Relaxed structures: amorphous SiO2/HfO2 with an oxide layer of 75% Mg and 25% Po

Each slab has the added oxide between SiO2 below and HfO2 above. Learned potentials melted, quenched and relaxed it. DFT then relaxed only its middle, for up to 12 steps.

A slab (Hf24Mg6O106Po2Si24), relaxed in r2SCAN:
162
Lattice="10.5 0 0 0 10.5 0 0 0 29" pbc="T T F"
O 2.17 0.05 5.54
O 9.89 1.242 5.499
O 4.675 0.869 5.565
O 7.197 1.579 5.742
O 4.207 8.718 5.902
O 5.341 3.475 6.021
Si 0.76 0.581 6.193
Si 3.661 10.243 6.17
Si 5.706 1.906 6.285
O 4.379 6.017 6.279
O 2.787 3.875 6.382
Si 8.631 1.666 6.493
Si 4.265 4.461 6.734
Si 4.683 7.5 6.892
O 0.191 9.733 6.899
O 1.183 1.843 7.118
O 8.65 3.185 7.082
O 0.354 4.46 7.05
O 6.298 7.531 7.154
Si 1.56 3.396 7.329
O 8.454 5.859 7.457
O 8.646 0.603 7.735
Si 9.352 4.511 7.686
O 3.704 10.429 7.795
O 5.608 1.663 7.902
Si 7.62 7.162 8.041
O 8.622 8.437 8.038
Si 9.533 9.768 8.042
O 3.813 7.754 8.248
O 4.452 4.374 8.359
Si 4.726 0.668 8.825
O 2.054 3.38 8.875
O 9.582 4.357 9.282
Si 3.294 4.283 9.491
O 10.039 10.069 9.523
O 7.686 6.55 9.599
O 5.554 10.01 9.65
Si 3.294 7.338 9.7
O 2.803 5.802 9.76
O 3.787 1.389 9.909
O 10.315 6.752 10.105
O 1.962 8.172 10.081
Si 9.048 5.764 10.173
O 4.503 7.724 10.68
O 4.015 3.781 10.826
O 1.566 0.336 10.884
Si 5.15 9.184 11.045
Si 0.076 10.283 11.019
Si 0.81 7.595 11.064
Si 3.061 0.776 11.236
Po 8.237 2.303 11.344
O 8.766 5.487 11.742
O 0.019 8.839 11.736
O 3.969 10.056 11.753
O 9.705 0.815 11.916
O 6.845 1.161 11.995
O 6.362 8.867 12.017
O 2.886 1.935 12.339
Si 3.57 3.415 12.341
O 1.412 6.777 12.288
O 9.898 3.277 12.543
O 2.376 4.435 12.706
O 7.509 3.551 12.919
Si 8.877 4.47 13.041
Si 2.339 5.938 13.307
O 4.764 3.444 13.366
Mg 10.476 1.668 13.742
O 3.686 6.521 13.831
Po 7.057 8.088 13.844
Mg 6.886 1.334 13.972
O 7.557 9.974 14.135
O 9.076 5.172 14.485
O 1.273 5.683 14.585
O 2.977 9.246 14.816
O 0.449 10.448 14.775
O 8.742 1.541 14.896
O 0.461 3.044 15.009
O 8.951 8.125 14.997
Mg 3.984 7.692 15.332
Hf 4.825 3.483 15.364
O 5.869 8.268 15.431
O 5.885 1.848 15.499
Si 1.381 4.237 15.453
Si 1.705 9.718 15.592
Hf 9.007 10.192 15.632
O 2.878 3.864 15.723
Hf 10.191 6.762 15.671
O 5.812 5.058 15.832
Mg 9.016 3.257 15.873
O 0.967 8.271 16.157
O 0.54 4.976 16.71
O 2.029 0.207 16.87
O 7.572 9.996 17.083
O 7.602 3.579 17.278
O 4.335 7.271 17.308
Mg 6.149 1.403 17.432
O 9.962 2.807 17.529
O 9.646 6.913 17.529
O 10.035 10.363 17.529
O 4.876 3.175 17.56
Hf 6.061 8.599 17.602
O 4.934 10.282 17.603
O 6.991 6.752 17.703
Hf 6.186 4.914 17.791
Hf 0.833 1.451 17.997
Mg 0.723 8.174 18.189
Si 0.905 4.9 18.337
O 1.847 3.59 18.419
O 1.728 6.257 18.572
O 7.563 1.453 18.968
Hf 8.639 3.155 19.044
O 2.384 8.709 19.017
Hf 3.538 7.008 19.086
Hf 8.666 10.246 19.073
Hf 3.644 10.265 19.096
O 2.41 1.37 19.235
Hf 3.697 3.062 19.168
Hf 8.455 6.863 19.163
O 7.433 8.637 19.247
O 7.578 4.947 19.414
O 10.192 4.865 19.421
O 4.599 5.056 19.408
O 10.108 1.413 19.637
O 4.894 8.504 19.578
O 9.953 8.477 19.625
O 4.871 1.498 19.654
O 3.675 3.242 21.244
O 8.926 3.235 21.24
O 8.92 6.745 21.241
O 3.668 6.751 21.248
O 3.666 10.249 21.245
O 8.916 10.246 21.238
O 0.953 3.243 21.432
O 6.203 3.244 21.432
O 0.946 6.745 21.439
O 6.195 6.746 21.442
O 0.944 10.246 21.439
O 6.194 10.245 21.44
Hf 5.082 1.496 21.727
Hf 10.332 1.495 21.724
Hf 5.086 4.993 21.728
Hf 10.337 4.991 21.723
Hf 5.079 8.497 21.733
Hf 10.331 8.496 21.725
Hf 2.419 3.243 22.826
Hf 7.67 3.24 22.823
Hf 2.417 6.745 22.83
Hf 7.67 6.743 22.825
Hf 2.415 10.246 22.829
Hf 7.667 10.244 22.825
O 3.71 1.496 23.201
O 8.96 1.49 23.198
O 3.714 4.994 23.197
O 8.964 4.99 23.191
O 3.708 8.501 23.205
O 8.96 8.495 23.195
O 1.268 1.499 23.254
O 6.52 1.497 23.253
O 1.273 4.993 23.252
O 6.525 4.992 23.253
O 1.268 8.496 23.252
O 6.52 8.494 23.255

A slab (Hf24Mg6O106Po2Si24), relaxed in r2SCAN:
162
Lattice="10.5 0 0 0 10.5 0 0 0 28" pbc="T T F"
O 2.688 8.373 5.213
O 8.114 7.74 5.31
O 5.634 8.903 5.253
O 8.917 5.226 5.545
O 0.233 7.231 5.535
O 9.83 2.774 5.758
O 2.514 5.866 5.883
Si 4.132 8.754 5.915
O 1.936 1.716 6.033
O 7.098 3.295 5.962
Si 9.237 6.753 5.973
Si 1.753 7.309 6.06
Si 7.04 8.724 6.057
O 4.581 2.198 6.223
O 4.945 4.82 6.203
Si 8.638 3.799 6.258
O 7.721 10.191 6.276
O 3.812 10.216 6.523
O 10.269 0.332 6.629
Si 0.407 1.832 6.585
Si 5.612 3.394 6.627
Si 3.354 1.25 6.734
Si 3.883 5.871 6.778
O 4.424 7.41 6.803
Si 8.854 0.055 7.389
O 9.16 6.843 7.596
O 6.888 8.104 7.579
O 1.863 7.658 7.68
O 8.757 3.938 7.885
O 0.353 2.418 8.123
O 8.46 1.379 8.239
O 5.71 3.415 8.231
O 3.043 1.366 8.303
O 3.432 5.638 8.333
O 9.001 9.326 8.433
Si 8.254 7.881 8.45
Si 9.342 2.672 8.717
Si 2.546 6.866 8.958
Si 3.786 1.064 9.819
Si 5.609 3.639 9.824
O 3.3 8.003 9.78
O 1.418 6.293 9.918
O 7.922 7.301 9.866
O 4.588 10.129 10.105
O 4.825 2.266 10.257
O 9.393 2.624 10.329
O 7.133 3.704 10.391
O 4.884 4.961 10.426
Mg 0.873 2.019 10.689
O 1.178 3.839 10.831
O 2.618 1.154 10.915
Si 4.237 8.683 10.882
Si 0.772 5.332 11.044
O 9.686 5.728 11.025
Si 8.826 7.112 11.202
O 9.91 8.361 11.187
O 5.282 7.497 11.328
Si 8.168 3.004 11.416
O 0.273 0.366 11.641
O 7.376 1.635 11.803
Si 5.124 5.886 11.792
Si 9.973 9.594 12.193
O 3.439 9.115 12.27
Mg 2.071 0.039 12.437
O 7.874 7.133 12.424
O 1.323 5.761 12.546
O 6.095 4.989 12.689
O 3.782 5.985 12.725
O 8.731 3.631 12.762
O 8.505 10.028 12.791
Si 7.329 0.615 13.034
O 5.793 0.204 13.194
Po 4.598 2.359 13.338
Mg 7.892 5.45 13.263
O 2.905 3.526 13.423
Si 2.588 5.135 13.4
O 0.232 9.221 13.608
O 3.277 0.747 13.988
O 9.796 6.375 14.243
Mg 0.981 7.273 14.221
Po 4.23 9.363 14.39
O 7.872 1.252 14.464
Mg 9.078 3.077 14.785
O 2.168 5.591 14.877
O 0.056 1.627 15.015
O 2.456 8.555 14.957
Hf 9.359 10.186 15.008
O 7.91 4.878 15.119
O 5.362 2.493 15.156
O 8.043 8.779 15.175
Si 9.261 5.705 15.554
O 10.204 4.43 16.122
O 5.584 10.06 16.239
Hf 1.472 1.469 16.414
Hf 6.703 1.491 16.412
O 0.285 9.998 16.485
O 0.618 6.983 16.627
O 2.522 3.237 16.734
O 5.983 6.849 16.704
O 2.879 10.449 16.738
O 8.229 0.12 16.826
O 7.96 2.991 16.762
O 8.603 6.653 16.755
Mg 7 5.07 16.942
Hf 1.749 5.225 16.916
Hf 7.071 8.483 16.911
O 3.091 6.869 17.008
Hf 1.832 8.591 17.108
O 0.245 1.737 17.92
O 5.422 1.683 17.923
O 5.366 4.735 17.965
Hf 4.608 6.707 18.23
Hf 4.328 10.342 18.24
Hf 4.018 3.259 18.291
Hf 9.367 3.401 18.258
Hf 9.604 10.426 18.323
O 0.329 5.071 18.445
Hf 9.822 6.873 18.361
O 5.531 8.657 18.41
O 0.359 8.645 18.591
O 8.312 8.584 18.601
O 2.972 5.021 18.713
O 8.223 5.034 18.727
O 3.017 8.748 18.745
O 3.04 1.509 18.814
O 8.418 1.588 18.876
O 4.183 3.337 20.394
O 9.434 3.329 20.396
O 4.189 6.829 20.394
O 9.438 6.832 20.393
O 4.188 10.327 20.397
O 9.437 10.329 20.396
O 1.658 3.33 20.591
O 6.908 3.33 20.59
O 1.664 6.832 20.585
O 6.913 6.831 20.593
O 1.661 10.331 20.591
O 6.911 10.329 20.587
Hf 2.774 1.581 20.88
Hf 8.025 1.58 20.88
Hf 2.777 5.081 20.878
Hf 8.025 5.08 20.879
Hf 2.78 8.581 20.88
Hf 8.03 8.581 20.881
Hf 0.188 3.329 21.98
Hf 5.438 3.33 21.977
Hf 0.195 6.83 21.975
Hf 5.442 6.83 21.98
Hf 0.192 10.328 21.979
Hf 5.445 10.328 21.978
O 4.148 1.586 22.349
O 1.338 1.579 22.407
O 6.588 1.579 22.403
O 9.397 1.581 22.353
O 1.339 5.081 22.401
O 4.145 5.083 22.354
O 6.587 5.079 22.404
O 9.398 5.083 22.35
O 1.345 8.579 22.403
O 4.153 8.579 22.354
O 6.594 8.582 22.405
O 9.404 8.582 22.353

A slab (Hf24Mg6O106Po2Si24), relaxed in r2SCAN:
162
Lattice="10.5 0 0 0 10.5 0 0 0 28" pbc="T T F"
O 8.064 9.692 5.077
O 6.904 7.275 5.318
O 8.141 2.042 5.518
O 1.685 6.778 5.588
O 9.667 7.594 5.593
O 1.143 9.414 5.582
O 4.306 6.373 5.715
Si 8.178 8.204 5.782
O 1.596 1.596 5.896
O 2.412 4.269 5.956
Si 8.206 0.493 6.072
Si 0.683 7.931 6.116
Si 2.838 5.842 6.242
O 10.346 3.455 6.271
Si 5.647 7.048 6.371
Si 0.858 0.258 6.464
Si 1.409 3.101 6.529
O 9.749 0.4 6.586
Si 8.802 3.103 6.595
O 8.108 4.556 6.77
O 5.395 8.51 7.1
O 6.993 0.261 7.167
O 7.948 8.412 7.403
O 6.148 6.028 7.519
O 0.767 7.976 7.746
O 2.857 6.079 7.836
Si 6.639 9.309 7.835
O 8.52 2.298 7.992
O 1.36 10.481 7.987
O 1.627 2.932 8.116
Si 7.375 5.182 8.087
Si 0.899 9.18 8.837
O 8.681 5.734 8.858
O 6.852 3.969 9.021
Si 2.231 6.791 9.186
Si 7.553 2.518 9.343
O 6.363 9.319 9.367
O 6.158 1.673 9.528
O 0.712 6.27 9.53
O 2.165 8.411 9.555
Si 2.065 2.563 9.652
O 3.637 2.137 9.813
O 10.153 9.585 9.757
Si 9.664 6.219 10.012
O 1.292 1.327 10.338
O 3.306 6.249 10.275
O 8.837 7.535 10.46
O 1.574 3.81 10.593
Si 4.982 1.696 10.655
O 8.308 2.279 10.743
Si 6.334 9.501 10.943
Si 9.287 8.984 10.985
O 5.232 0.143 11.294
O 9.889 5.272 11.331
O 7.936 9.897 11.332
O 6.024 8.068 11.562
Si 0.824 4.546 11.822
Si 1.263 0.942 11.916
Si 3.28 6.368 11.873
O 4.993 2.571 12.019
O 2.055 10.045 12.04
O 10.199 8.638 12.232
O 10.224 0.739 12.272
O 1.959 5.585 12.394
O 4.737 5.883 12.449
O 3.254 7.853 12.439
Hf 8.455 1.429 12.661
Mg 5.934 4.221 12.672
O 7.193 5.92 12.734
Si 6.014 6.994 12.797
O 1.991 1.94 12.974
O 0.132 3.79 13.071
O 7.609 3.191 13.204
Si 2.658 9.121 13.207
Mg 8.947 5.216 13.336
Mg 3.837 1.584 13.693
Si 10.334 8.264 13.789
O 7.331 0.289 13.908
O 10.156 6.687 14.006
O 3.782 9.952 14
O 5.793 7.898 14.099
O 1.458 8.506 14.179
O 9.502 1.696 14.689
O 5.609 4.3 14.665
O 9.431 9.189 14.685
Hf 0.997 2.865 14.759
Hf 5.804 9.784 14.854
O 1.907 4.605 15.046
O 5.24 1.288 15.08
Po 7.127 3.148 15.247
O 8.685 4.554 15.206
Mg 1.241 6.44 15.175
O 2.704 1.989 15.457
Hf 8.78 0.166 15.873
O 7.207 9.387 16.261
Po 3.782 4.952 16.404
O 2.69 6.752 16.525
O 0.291 3.152 16.719
Hf 4.04 1.279 16.807
O 4.761 9.831 16.772
O 0.138 6.521 16.878
O 5.178 6.448 16.987
O 4.978 3.013 17.133
Hf 9.396 4.814 17.11
O 10.112 9.872 17.105
Mg 3.991 8.08 17.335
O 8.139 6.272 17.544
O 7.487 1.048 17.566
O 7.877 3.627 17.561
Mg 9.178 7.986 17.553
O 2.353 1.147 18.003
O 2.544 4.627 18.133
O 2.364 8.501 18.302
Hf 6.461 9.9 18.297
Hf 1.44 6.661 18.396
Hf 1.214 2.901 18.479
Hf 6.47 6.607 18.532
Hf 1.028 10.025 18.515
Hf 6.397 2.833 18.553
O 7.664 8.424 18.706
O 5.22 1.112 18.917
O 0.014 4.665 18.92
O 0.042 1.315 19.036
O 5.66 4.717 19.037
O 0.029 8.129 19.015
O 5.169 8.227 18.952
O 1.216 2.972 20.615
O 6.472 2.968 20.623
O 1.221 6.467 20.614
O 6.472 6.462 20.619
O 1.216 9.965 20.614
O 6.466 9.971 20.621
O 3.942 2.968 20.808
O 9.192 2.972 20.819
O 3.944 6.468 20.816
O 9.193 6.471 20.811
O 3.94 9.971 20.816
O 9.186 9.968 20.806
Hf 5.057 1.22 21.106
Hf 10.302 1.218 21.094
Hf 5.059 4.717 21.102
Hf 10.307 4.722 21.1
Hf 5.054 8.219 21.102
Hf 10.306 8.222 21.096
Hf 2.469 2.967 22.198
Hf 7.72 2.969 22.209
Hf 2.468 6.467 22.202
Hf 7.722 6.468 22.204
Hf 2.466 9.968 22.201
Hf 7.72 9.967 22.203
O 1.169 1.218 22.567
O 3.611 1.222 22.627
O 6.423 1.222 22.582
O 8.864 1.214 22.622
O 1.171 4.723 22.577
O 3.613 4.714 22.622
O 6.423 4.718 22.581
O 8.866 4.723 22.627
O 1.173 8.22 22.571
O 3.614 8.217 22.627
O 6.425 8.218 22.573
O 8.867 8.221 22.624

A slab (Hf24Mg6O106Po2Si24), relaxed in r2SCAN:
162
Lattice="10.5 0 0 0 10.5 0 0 0 28" pbc="T T F"
O 3.106 8.949 5.103
O 0.48 10.253 5.132
O 5.95 8.423 5.254
O 4.925 0.256 5.583
O 8.492 9.428 5.691
O 8.967 1.576 5.832
Si 4.584 9.181 5.781
Si 1.683 9.349 5.826
O 7.892 6.78 5.929
Si 9.61 0.079 6.01
Si 7.364 8.308 6.098
O 0.907 7.991 6.219
O 6.48 2.259 6.347
O 8.209 4.13 6.522
O 10.202 5.732 6.642
Si 5.309 1.259 6.788
Si 8.014 2.541 6.754
Si 8.597 5.654 6.873
O 2.145 10.183 7.138
O 3.987 2.076 7.156
Si 0.682 6.831 7.298
O 4.511 8.769 7.375
O 10.131 0.107 7.568
O 2.105 6.207 7.669
O 7.072 8.589 7.682
Si 1.116 0.447 8.131
O 5.833 0.377 8.05
O 1.533 2.036 8.116
O 8.243 2.182 8.326
Si 5.747 9.278 8.32
Si 3.064 2.583 8.354
O 3.358 4.165 8.422
O 8.265 6.064 8.423
O 0.012 7.313 8.702
Si 2.675 5.5 8.989
Si 9.12 7.001 9.454
O 1.101 10.197 9.558
O 3.718 1.96 9.688
Si 8.722 2.586 9.803
O 10.331 2.824 9.79
O 1.369 4.964 9.863
O 5.478 8.941 9.864
O 3.551 6.375 9.991
O 8.596 8.356 10.192
O 8.071 3.976 10.339
Si 0.805 3.719 10.723
O 9.432 6.105 10.784
O 8.378 1.53 10.959
Si 3.189 1.854 11.193
Si 1.268 10.104 11.174
O 2.687 0.343 11.382
O 2.008 2.925 11.408
Si 8.83 4.771 11.529
Si 5.412 8.746 11.469
Si 3.736 6.235 11.637
O 0.116 0.509 11.841
Si 8.235 8.49 11.804
O 6.726 7.93 11.941
O 1.394 8.688 11.921
O 10.331 4.178 11.954
O 4.786 5.113 11.979
O 4.161 7.833 11.999
Mg 0.558 6.927 12.241
Si 9.097 0.851 12.257
O 4.323 2.04 12.307
O 5.341 10.135 12.255
O 2.326 6.061 12.425
O 8.245 9.985 12.378
O 9.261 7.695 12.746
O 8.089 4.763 12.916
Si 4.558 0.697 13.235
Mg 2.873 8.762 13.472
O 9.092 1.655 13.648
Po 5.861 4.2 13.748
O 3.321 0.062 13.946
O 5.639 1.313 14.287
Mg 9.162 3.571 14.264
O 0.482 6.543 14.307
O 5.938 5.981 14.366
Po 2.01 5.175 14.755
Hf 9.475 7.843 14.808
O 0.57 3.821 15.025
Mg 5.774 7.669 15.008
O 4.053 3.906 15.112
O 3.875 8.123 15.068
O 7.408 3.678 15.189
O 7.593 8.347 15.154
O 10.412 9.463 15.192
Mg 9.216 0.697 15.447
Si 5.941 1.004 15.82
O 7.354 0.309 15.999
O 4.969 0.044 16.712
O 9.222 2.35 16.744
O 5.808 2.345 16.792
O 2.249 4.814 16.924
O 1.969 7.568 16.895
O 9.374 7.655 16.895
Hf 3.74 8.759 16.95
O 9.186 4.97 17.024
O 5.744 7.958 17.02
O 2.17 10.167 17.075
Hf 7.595 3.713 17.208
Mg 0.302 3.76 17.164
Hf 4.162 3.866 17.157
O 5.81 4.998 17.155
Hf 7.604 8.903 17.203
Hf 0.507 8.956 17.427
O 9.304 10.199 17.351
O 3.796 2.251 18.314
O 0.701 2.21 18.358
Hf 9.361 1.28 18.541
Hf 2.128 6.276 18.545
Hf 2.261 0.96 18.62
Hf 5.663 1.011 18.604
Hf 9.26 6.256 18.567
Hf 5.743 6.453 18.572
O 3.88 7.441 18.569
O 7.498 2.212 18.7
O 7.557 7.472 18.687
O 0.446 7.52 18.89
O 7.114 10.119 18.869
O 0.477 4.966 18.994
O 3.933 4.961 18.963
O 7.508 4.964 19.032
O 0.531 10.242 19.085
O 4.009 10.246 19.066
O 2.204 0.872 20.669
O 5.705 0.872 20.673
O 9.205 0.873 20.673
O 2.206 6.124 20.678
O 5.705 6.12 20.676
O 9.208 6.124 20.675
O 2.208 3.596 20.868
O 5.707 3.593 20.869
O 9.208 3.597 20.873
O 2.208 8.845 20.871
O 5.708 8.843 20.867
O 9.206 8.845 20.869
Hf 0.457 4.712 21.16
Hf 3.958 4.71 21.158
Hf 7.458 4.708 21.157
Hf 0.456 9.96 21.154
Hf 3.959 9.957 21.153
Hf 7.458 9.959 21.156
Hf 2.207 2.121 22.255
Hf 5.706 2.121 22.259
Hf 9.207 2.121 22.259
Hf 2.206 7.374 22.263
Hf 5.707 7.372 22.259
Hf 9.206 7.373 22.26
O 0.457 0.826 22.626
O 3.957 0.826 22.624
O 7.458 0.825 22.63
O 0.456 6.078 22.634
O 3.958 6.076 22.631
O 7.457 6.077 22.629
O 0.46 3.267 22.683
O 3.957 3.267 22.683
O 7.456 3.267 22.685
O 0.456 8.52 22.683
O 3.958 8.518 22.683
O 7.455 8.518 22.684

A slab (Hf24Mg6O106Po2Si24), relaxed in r2SCAN:
162
Lattice="10.5 0 0 0 10.5 0 0 0 28" pbc="T T F"
O 5.563 3.87 5.108
O 8.309 4.967 5.122
O 2.836 3.386 5.342
O 0.028 6.51 5.381
O 0.514 9.245 5.497
O 0.252 3.848 5.605
O 1.137 1.319 5.799
Si 7.028 4.199 5.809
Si 9.777 5.136 5.844
O 6.629 0.207 6.002
O 9.182 0.542 6.021
O 7.637 2.713 6.018
Si 4.324 3.213 5.984
O 4.456 1.588 6.112
Si 1.472 2.885 6.078
Si 0.607 7.782 6.211
O 4.326 9.26 6.161
Si 0.201 0.11 6.332
Si 7.81 1.194 6.517
O 2.194 7.564 6.53
Si 5.103 0.162 6.554
O 6.644 5.121 7.105
Si 3.623 8.075 7.1
O 4.559 6.758 7.314
O 4.365 4.037 7.406
O 9.522 5.233 7.431
O 10.154 7.907 7.535
O 1.792 2.909 7.67
Si 5.218 5.362 7.873
O 0.399 10.289 7.954
O 7.838 1.337 8.119
O 5.194 0.178 8.162
O 3.38 8.829 8.526
Si 10.381 8.952 8.767
Si 9.288 4.704 8.943
Si 1.594 3.396 9.182
O 8.037 3.706 9.231
O 0.074 3.852 9.343
Si 4.604 9.627 9.252
Si 7.798 2.116 9.509
O 5.477 5.681 9.464
O 2.544 4.651 9.63
O 5.525 8.354 9.693
O 9.236 9.595 9.739
O 9.205 6.019 9.889
O 0.564 7.988 9.908
O 6.379 1.753 10.114
O 1.837 2.158 10.18
O 4.303 0.056 10.529
O 8.899 1.525 10.531
Si 5.158 6.955 10.46
Si 10.265 6.843 10.801
O 3.553 6.78 10.866
Si 9.453 0.091 11.019
Si 2.521 5.513 11.009
Si 5.227 1.291 11.117
O 4.366 2.659 11.177
O 1.016 5.963 11.333
O 0.514 0.354 11.545
Si 1.192 1.887 11.642
O 5.809 7.122 11.925
O 9.471 7.336 12.132
O 0.123 2.892 12.158
O 2.982 4.602 12.287
O 8.647 9.93 12.256
O 5.808 0.807 12.52
Si 3.714 3.164 12.555
O 2.517 1.966 12.747
Mg 7.521 7.535 12.874
Mg 4.078 7.866 13.107
O 2.195 7.442 13.533
Mg 0.328 7.86 13.463
O 4.884 3.391 13.637
Mg 9.681 2.58 13.753
Si 8.606 10.135 13.91
O 4.178 9.611 14.082
O 7.226 5.876 14.154
O 8.404 1.17 14.264
O 7.269 9.208 14.288
O 9.975 9.377 14.467
Po 5.545 0.451 14.593
O 4.349 6.615 14.572
Po 1.923 0.433 14.695
Hf 5.492 5.058 14.748
O 9.925 4.134 14.795
O 0.657 1.918 15.02
Hf 2.372 6.199 15.129
Mg 8.892 5.703 15.235
O 0.275 6.943 15.213
O 3.515 1.35 15.536
O 3.478 4.448 15.532
Hf 0.055 3.412 16.525
Hf 10.363 8.413 16.546
O 1.423 10.006 16.529
O 8.593 7.224 16.587
O 5.833 10.123 16.634
O 5.888 4.922 16.689
O 1.401 5.003 16.69
O 2.481 7.479 16.771
O 5.504 2.341 16.926
O 8.787 9.687 16.907
Hf 3.619 3.074 17.044
O 8.777 4.589 16.957
O 5.122 7.641 17.195
Hf 7.07 8.515 17.153
O 9.369 2.051 17.389
O 1.68 2.316 17.435
Mg 7.273 3.287 17.474
Si 3.661 8.026 17.78
O 0.124 7.178 18.231
Hf 1.933 0.529 18.308
Hf 5.551 0.773 18.32
Hf 8.808 0.528 18.423
Hf 5.465 5.819 18.434
Hf 1.694 5.862 18.445
Hf 8.843 5.901 18.409
O 3.473 9.48 18.494
O 3.706 1.52 18.592
O 3.66 4.418 18.639
O 7.122 7.061 18.62
O 7.194 1.744 18.748
O 7.064 9.684 18.843
O 0.118 4.595 18.912
O 3.546 6.911 18.948
O 0.158 10.083 18.855
O 7.096 4.573 18.964
O 1.862 0.375 20.511
O 5.366 0.372 20.51
O 8.865 0.376 20.511
O 1.871 5.625 20.524
O 5.37 5.624 20.524
O 8.872 5.63 20.53
O 1.866 3.098 20.715
O 5.369 3.097 20.713
O 8.868 3.102 20.719
O 1.87 8.345 20.708
O 5.368 8.343 20.709
O 8.869 8.348 20.716
Hf 0.119 4.216 21.012
Hf 3.618 4.213 21.004
Hf 7.118 4.216 21.009
Hf 0.12 9.463 20.992
Hf 3.619 9.462 20.99
Hf 7.117 9.461 20.994
Hf 1.865 1.623 22.099
Hf 5.366 1.623 22.098
Hf 8.865 1.623 22.1
Hf 1.872 6.879 22.106
Hf 5.369 6.877 22.107
Hf 8.871 6.88 22.113
O 0.113 0.329 22.468
O 3.616 0.33 22.462
O 7.115 0.329 22.467
O 0.116 2.77 22.533
O 3.616 2.771 22.528
O 7.115 2.77 22.532
O 0.126 5.583 22.488
O 3.621 5.582 22.479
O 7.119 5.582 22.485
O 0.123 8.026 22.526
O 3.62 8.027 22.527
O 7.117 8.025 22.528

A slab (Hf24Mg6O106Po2Si24), relaxed in r2SCAN:
162
Lattice="10.5 0 0 0 10.5 0 0 0 28" pbc="T T F"
O 8.124 0.929 5.014
O 9.106 3.44 5.215
O 7.974 6.078 5.158
O 7.489 8.835 5.232
O 5.513 0.102 5.328
O 0.269 1.223 5.286
Si 9.298 1.867 5.653
Si 7.098 10.354 5.676
O 2.879 0.58 5.827
O 4.642 2.486 5.919
Si 8.251 4.642 5.937
Si 7.268 7.373 5.912
O 5.643 7.14 5.952
O 6.774 4.021 6.137
O 1.047 9.253 6.091
Si 1.318 0.357 6.207
Si 4.408 0.924 6.211
O 4.247 4.987 6.174
O 2.831 7.26 6.271
Si 5.257 3.793 6.606
Si 4.265 6.544 6.594
Si 1.547 7.996 6.997
O 7.22 0.104 7.288
O 9.171 1.807 7.273
O 9.016 5.047 7.326
O 0.276 7.023 7.28
O 8.074 7.434 7.345
O 1.049 0.831 7.744
O 4.71 0.629 7.801
Si 9.333 6.546 7.9
O 5.75 8.758 8.105
O 5.366 3.629 8.218
O 4.401 6.579 8.216
Si 6.03 10.327 8.342
Si 10.263 1.562 8.425
O 2.059 8.61 8.405
O 2.837 3.448 8.778
O 0.275 2.957 9.098
Si 5.072 7.682 9.14
Si 4.305 3.474 9.422
O 9.275 6.71 9.46
Si 1.513 3.843 9.672
O 9.917 0.689 9.778
O 1.321 5.386 9.766
O 6.034 0.072 9.94
Si 2.474 8.907 9.938
O 3.92 8.195 10.145
O 3.034 10.464 10.139
O 4.579 2.104 10.237
O 6.179 7.198 10.194
Si 4.467 0.565 10.584
Mg 0.262 6.689 10.553
O 4.309 4.506 10.711
O 1.318 8.41 10.958
O 1.973 3.351 11.223
Si 10.126 0.813 11.385
Mg 7.082 10.398 11.716
Si 6.142 7.265 11.794
O 9.431 2.161 11.923
Si 3.252 4.081 11.902
O 9.239 10.053 11.955
O 4.917 0.224 12.084
O 1.077 0.755 12.182
O 6.991 5.969 12.258
O 9.655 6.598 12.435
O 6.894 8.582 12.386
O 4.728 7.22 12.581
O 7.007 1.818 12.654
O 2.82 5.405 12.751
O 3.926 3.055 13.015
Si 8.383 5.758 13.015
Si 8.403 2.568 13.102
O 8.543 4.175 13.136
Po 10.442 8.625 13.137
Si 3.757 6.441 13.61
Si 1.497 0.955 13.766
Po 5.099 1.596 13.808
Mg 7.276 8.275 14.239
O 3.047 0.705 14.251
O 1.006 2.28 14.53
O 8.091 6.351 14.55
O 2.828 7.475 14.471
O 8.915 9.202 14.473
O 0.826 10.105 14.465
O 8.722 2.089 14.607
O 4.637 5.533 14.619
O 5.502 2.971 15.245
O 0.162 7.523 15.19
O 6.081 7.978 15.649
Mg 6.245 5.987 15.714
Mg 2.844 10.11 15.885
Hf 10.088 2.492 15.96
Hf 3.966 4.012 16.039
Hf 9.428 6.225 16.249
O 10.253 4.428 16.32
Hf 9.885 9.315 16.279
Hf 2.069 7.207 16.354
O 2.301 5.121 16.455
O 10.465 0.684 16.766
O 4.501 0.018 16.898
O 1.422 9.134 16.881
O 7.676 10.147 16.952
O 5.075 5.135 17.114
O 7.716 5.455 17.08
Hf 5.893 9.088 17.236
O 8.889 7.878 17.328
O 3.617 2.626 17.441
O 3.73 7.658 17.407
O 8.637 2.46 17.554
O 0.546 6.559 17.568
O 0.889 2.711 18.029
Hf 1.044 4.733 18.202
Hf 7.839 0.871 18.516
Hf 7.715 4.023 18.478
Hf 0.921 0.863 18.605
Hf 4.526 1.316 18.551
O 6.36 2.399 18.641
Hf 4.547 6.301 18.65
O 6.085 7.691 18.61
Mg 7.871 7.013 18.848
O 9.642 0.03 19.142
O 2.753 0.286 19.083
O 9.54 4.832 19.093
O 2.777 5.215 19.13
O 6.095 10.386 19.071
O 6.268 5.188 19.257
O 0.931 1.208 20.769
O 4.43 1.215 20.765
O 7.931 1.215 20.767
O 0.934 6.458 20.772
O 4.431 6.466 20.77
O 7.93 6.467 20.773
O 0.933 3.932 20.963
O 4.432 3.94 20.966
O 7.935 3.941 20.96
O 0.931 9.182 20.954
O 4.432 9.188 20.968
O 7.93 9.189 20.966
Hf 2.68 10.302 21.247
Hf 9.682 10.304 21.248
Hf 2.681 5.053 21.255
Hf 6.183 5.057 21.251
Hf 9.685 5.055 21.254
Hf 6.181 10.305 21.253
Hf 7.932 2.471 22.35
Hf 0.931 2.464 22.354
Hf 4.43 2.467 22.351
Hf 0.931 7.719 22.352
Hf 4.431 7.717 22.356
Hf 7.931 7.721 22.357
O 2.68 1.172 22.719
O 6.178 1.177 22.722
O 9.68 1.174 22.721
O 2.684 6.425 22.727
O 6.179 6.426 22.725
O 9.682 6.426 22.725
O 2.679 3.614 22.783
O 6.184 3.617 22.775
O 9.682 3.616 22.78
O 2.676 8.867 22.778
O 6.182 8.868 22.784
O 9.685 8.869 22.777
